Relaxed structures: Pm-3m TmAu(100) on P63mc ZnO(10-10)

4 cells of TmAu(100) on 3 of ZnO(10-10), with [011] along [0001]; the film is strained by +4.8% and −2.3% in the plane and −1.1% along its normal. The learned potential PET-MAD placed the film on the substrate, for up to three pairs of terminations. DFT then relaxed up to 6 Å on each side of the interface, with the rest of the substrate held and the rest of the film rigid, and the same atoms of each slab alone.

The interface (16 Au, 48 O, 16 Tm and 48 Zn atoms), relaxed in r2SCAN+rVV10:
128
Lattice="0 5.2019 0 -9.6961 0 0 0 0 48" pbc="T T F"
O -8.083 3.217 6.606
O -4.851 3.217 6.606
O -1.619 3.217 6.606
Zn -8.087 5.027 6.93
Zn -4.855 5.027 6.93
Zn -1.623 5.027 6.93
Zn -6.467 2.608 7.408
Zn -3.235 2.608 7.408
Zn -0.003 2.608 7.408
O -6.471 0.644 7.535
O -3.239 0.644 7.535
O -0.007 0.644 7.535
O -6.465 3.235 9.364
O -3.233 3.235 9.364
O -0.001 3.235 9.364
Zn -6.465 5.194 9.437
Zn -3.233 5.194 9.437
Zn -0.001 5.194 9.437
O -8.081 0.644 10.314
O -4.849 0.644 10.314
O -1.617 0.644 10.314
Zn -8.081 2.624 10.282
Zn -4.849 2.624 10.282
Zn -1.617 2.624 10.282
Zn -8.08 0.002 12.168
Zn -4.848 0.002 12.168
Zn -1.616 0.002 12.168
O -8.08 3.228 12.168
O -4.848 3.228 12.168
O -1.616 3.228 12.168
O -6.464 0.627 13.101
O -3.232 0.627 13.101
O 0 0.627 13.101
Zn -6.464 2.603 13.101
Zn -3.232 2.603 13.101
Zn 0 2.603 13.101
Zn -6.464 0.002 14.967
Zn -3.232 0.002 14.967
Zn 0 0.002 14.967
O -6.464 3.228 14.967
O -3.232 3.228 14.967
O 0 3.228 14.967
O -8.08 0.627 15.9
O -4.848 0.627 15.9
O -1.616 0.627 15.9
Zn -8.08 2.603 15.9
Zn -4.848 2.603 15.9
Zn -1.616 2.603 15.9
Zn -8.08 0.002 17.766
Zn -4.848 0.002 17.766
Zn -1.616 0.002 17.766
O -8.08 3.228 17.766
O -4.848 3.228 17.766
O -1.616 3.228 17.766
O -6.464 0.627 18.699
O -3.232 0.627 18.699
O 0 0.627 18.699
Zn -6.464 2.603 18.699
Zn -3.232 2.603 18.699
Zn 0 2.603 18.699
Zn -6.464 0.002 20.565
Zn -3.232 0.002 20.565
Zn 0 0.002 20.565
O -6.464 3.228 20.565
O -3.232 3.228 20.565
O 0 3.228 20.565
O -8.08 0.627 21.498
O -4.848 0.627 21.498
O -1.616 0.627 21.498
Zn -8.08 2.603 21.498
Zn -4.848 2.603 21.498
Zn -1.616 2.603 21.498
O -4.971 3.289 23.307
Zn -8.178 5.124 23.317
Zn -1.635 5.19 23.35
Zn -4.878 0.043 23.359
O -8.198 3.148 23.431
O -1.564 3.224 23.373
O -3.248 0.834 24.068
O -6.555 0.626 24.247
Zn -3.303 2.783 24.193
Zn -6.508 2.599 24.289
Zn -0.078 2.439 24.428
O -0.03 0.446 24.46
O -3.397 3.897 25.798
Zn -3.118 0.554 26.029
Zn -6.765 5.136 25.982
O -6.402 3.241 26.133
Zn -0.058 4.766 26.198
O -0.339 2.831 26.388
Zn -2.423 2.618 26.947
O -8.2 0.444 27.283
Zn -4.633 3.833 27.38
O -5.607 0.447 27.6
Zn -6.822 2.191 27.674
O -1.068 0.043 27.786
Tm -9.689 1.792 28.244
Tm -4.316 1.493 28.958
Tm -7.14 4.748 29.021
Tm -2.041 4.368 29.325
Au -6.996 2.116 30.327
Au -4.649 4.069 30.733
Au -2.068 1.743 30.831
Au -9.371 3.871 30.858
Tm -9.267 1.356 32.235
Tm -4.625 1.462 32.347
Tm -6.954 4.06 32.533
Tm -2.134 4.109 32.564
Au -6.967 1.45 34.193
Au -2.119 1.45 34.193
Au -9.391 4.051 34.193
Au -4.543 4.051 34.193
Tm -9.391 1.45 35.929
Tm -4.543 1.45 35.929
Tm -6.967 4.051 35.929
Tm -2.119 4.051 35.929
Au -6.969 1.457 37.707
Au -2.121 1.457 37.707
Au -9.393 4.058 37.707
Au -4.545 4.058 37.707
Tm -9.395 1.446 39.547
Tm -4.547 1.446 39.547
Tm -6.971 4.046 39.547
Tm -2.123 4.046 39.547
Au -6.973 1.448 41.132
Au -2.125 1.448 41.132
Au -9.397 4.048 41.132
Au -4.549 4.048 41.132

The strained slab of Pm-3m TmAu(100) alone (16 Au and 16 Tm atoms), relaxed in r2SCAN+rVV10:
32
Lattice="0 5.2019 0 -9.6961 0 0 0 0 25.6" pbc="T T F"
Tm -9.686 1.447 6.894
Tm -4.838 1.444 6.897
Tm -7.265 4.215 6.967
Tm -2.412 4.215 6.966
Au -7.263 1.696 8.323
Au -2.413 1.696 8.323
Au -4.838 3.909 8.445
Au -9.686 3.906 8.455
Tm -9.687 1.421 10.27
Tm -4.838 1.423 10.271
Tm -2.416 4.05 10.319
Tm -7.261 4.05 10.319
Au -7.263 1.434 12.016
Au -2.415 1.434 12.016
Au -9.687 4.035 12.016
Au -4.839 4.035 12.016
Tm -9.687 1.434 13.752
Tm -4.839 1.434 13.752
Tm -7.263 4.035 13.752
Tm -2.415 4.035 13.752
Au -7.265 1.441 15.529
Au -2.417 1.441 15.529
Au -9.689 4.042 15.529
Au -4.841 4.042 15.529
Tm -9.691 1.429 17.37
Tm -4.843 1.429 17.37
Tm -7.267 4.03 17.37
Tm -2.419 4.03 17.37
Au -7.269 1.431 18.954
Au -2.421 1.431 18.954
Au -9.693 4.032 18.954
Au -4.845 4.032 18.954

The interface (16 Au, 48 O, 16 Tm and 48 Zn atoms), relaxed in r2SCAN+rVV10:
128
Lattice="0 5.2019 0 -9.6961 0 0 0 0 48" pbc="T T F"
O -8.083 3.217 6.596
O -4.851 3.217 6.596
O -1.619 3.217 6.596
Zn -8.087 5.027 6.92
Zn -4.855 5.027 6.92
Zn -1.623 5.027 6.92
Zn -6.467 2.608 7.398
Zn -3.235 2.608 7.398
Zn -0.003 2.608 7.398
O -6.471 0.644 7.524
O -3.239 0.644 7.524
O -0.007 0.644 7.524
O -6.465 3.235 9.354
O -3.233 3.235 9.354
O -0.001 3.235 9.354
Zn -6.465 5.194 9.427
Zn -3.233 5.194 9.427
Zn -0.001 5.194 9.427
O -8.081 0.644 10.303
O -4.849 0.644 10.303
O -1.617 0.644 10.303
Zn -8.081 2.624 10.272
Zn -4.849 2.624 10.272
Zn -1.617 2.624 10.272
Zn -8.08 0.002 12.158
Zn -4.848 0.002 12.158
Zn -1.616 0.002 12.158
O -8.08 3.228 12.158
O -4.848 3.228 12.158
O -1.616 3.228 12.158
O -6.464 0.627 13.091
O -3.232 0.627 13.091
O 0 0.627 13.091
Zn -6.464 2.603 13.091
Zn -3.232 2.603 13.091
Zn 0 2.603 13.091
Zn -6.464 0.002 14.957
Zn -3.232 0.002 14.957
Zn 0 0.002 14.957
O -6.464 3.228 14.957
O -3.232 3.228 14.957
O 0 3.228 14.957
O -8.08 0.627 15.889
O -4.848 0.627 15.889
O -1.616 0.627 15.889
Zn -8.08 2.603 15.889
Zn -4.848 2.603 15.889
Zn -1.616 2.603 15.889
Zn -8.08 0.002 17.755
Zn -4.848 0.002 17.755
Zn -1.616 0.002 17.755
O -8.08 3.228 17.755
O -4.848 3.228 17.755
O -1.616 3.228 17.755
O -6.464 0.627 18.689
O -3.232 0.627 18.689
O 0 0.627 18.689
Zn -6.464 2.603 18.689
Zn -3.232 2.603 18.689
Zn 0 2.603 18.689
Zn -6.464 0.002 20.555
Zn -3.232 0.002 20.555
Zn 0 0.002 20.555
O -6.464 3.228 20.555
O -3.232 3.228 20.555
O 0 3.228 20.555
O -8.08 0.627 21.488
O -4.848 0.627 21.488
O -1.616 0.627 21.488
Zn -8.08 2.603 21.488
Zn -4.848 2.603 21.488
Zn -1.616 2.603 21.488
O -1.637 3.228 23.348
Zn -4.833 5.196 23.349
Zn -8.076 0.001 23.357
Zn -1.631 0.001 23.355
O -8.067 3.224 23.356
O -4.83 3.222 23.352
Zn -0.012 2.585 24.218
O -6.45 0.614 24.277
O -3.236 0.61 24.312
O -0.006 0.62 24.27
Zn -6.441 2.583 24.256
Zn -3.231 2.583 24.3
O -6.414 3.215 26.137
O -0.024 3.249 26.081
Zn -0.031 0.031 26.166
O -3.232 3.207 26.172
Zn -6.425 5.197 26.156
Zn -3.233 5.183 26.199
Zn -8.093 2.615 26.883
O -8.069 0.655 26.959
O -4.848 0.582 27.139
O -1.623 0.649 27.075
Zn -4.826 2.518 27.123
Zn -1.591 2.606 27.084
Au -0.47 3.978 29.134
Au -5.281 4.163 29.108
Au -7.689 1.393 29.175
Au -2.881 1.462 29.173
Tm -0.435 1.466 30.603
Tm -5.289 1.562 30.635
Tm -7.694 3.971 30.633
Tm -2.884 4.013 30.625
Au -0.437 4.178 32.439
Au -7.722 1.226 32.469
Au -2.847 1.246 32.486
Au -5.284 4.209 32.451
Tm -5.284 1.416 34.148
Tm -0.436 1.416 34.148
Tm -7.708 4.017 34.148
Tm -2.86 4.017 34.148
Au -7.708 1.416 35.884
Au -2.86 1.416 35.884
Au -5.284 4.017 35.884
Au -0.436 4.017 35.884
Tm -5.283 1.417 37.689
Tm -0.435 1.417 37.689
Tm -7.707 4.018 37.689
Tm -2.859 4.018 37.689
Au -7.711 1.415 39.583
Au -2.863 1.415 39.583
Au -5.287 4.016 39.583
Au -0.439 4.016 39.583
Tm -5.285 1.418 41.22
Tm -0.436 1.418 41.22
Tm -7.709 4.019 41.22
Tm -2.861 4.019 41.22

The strained slab of Pm-3m TmAu(100) alone (16 Au and 16 Tm atoms), relaxed in r2SCAN+rVV10:
32
Lattice="0 5.2019 0 -9.6961 0 0 0 0 25.6" pbc="T T F"
Au -7.698 1.347 6.841
Au -2.852 1.346 6.841
Au -5.275 4.007 6.841
Au -0.427 4.005 6.841
Tm -5.275 1.384 8.325
Tm -0.427 1.383 8.324
Tm -7.699 3.968 8.324
Tm -2.851 3.967 8.324
Au -7.699 1.279 10.196
Au -2.85 1.279 10.196
Au -5.274 4.072 10.195
Au -0.426 4.071 10.195
Tm -5.274 1.374 11.865
Tm -0.426 1.374 11.865
Tm -7.698 3.975 11.865
Tm -2.85 3.975 11.865
Au -7.698 1.374 13.601
Au -2.85 1.374 13.601
Au -5.274 3.975 13.601
Au -0.426 3.975 13.601
Tm -5.273 1.374 15.406
Tm -0.425 1.374 15.406
Tm -7.697 3.975 15.406
Tm -2.849 3.975 15.406
Au -7.701 1.372 17.299
Au -2.853 1.372 17.299
Au -5.277 3.973 17.299
Au -0.429 3.973 17.299
Tm -5.275 1.375 18.937
Tm -0.427 1.375 18.937
Tm -7.699 3.976 18.937
Tm -2.851 3.976 18.937
